Relaxed crystal structures

MnWF5 (I-4), relaxed in r2SCAN+U:
{"group": "I-4", "cell": {"a": 7.183, "c": 4.134}, "sites": [["W", "2a", 0, 0, 0], ["Mn", "2c", 0, 0.5, 0.25], ["F", "2b", 0, 0, 0.5], ["F", "8g", 0.0782, 0.2779, 0.9913]]}

MnPtF8 (C2), relaxed in r2SCAN+U:
{"group": "I2", "cell": {"a": 6.547, "b": 5.739, "c": 6.455, "beta": 88.57}, "sites": [["Mn", "2a", 0, 0, 0], ["Pt", "2b", 0.5, 0.2399, 0], ["F", "4c", 0.2839, 0.9846, 0.0152], ["F", "4c", 0.9866, 0.7409, 0.1972], ["F", "4c", 0.983, 0.1977, 0.1972], ["F", "4c", 0.2927, 0.4643, 0.0161]]}

MnWF5 (Cm), relaxed in r2SCAN+U:
{"group": "Cm", "cell": {"a": 10.925, "b": 4.144, "c": 7.089, "beta": 141.78}, "sites": [["W", "2a", 0, 0, 0], ["Mn", "2a", 0.874, 0, 0.2923], ["F", "2a", 0.5244, 0, 0.0147], ["F", "2a", 0.2773, 0, 0.196], ["F", "2a", 0.7501, 0, 0.866], ["F", "2a", 0.9042, 0, 0.6095], ["F", "2a", 0.1131, 0, 0.4083]]}
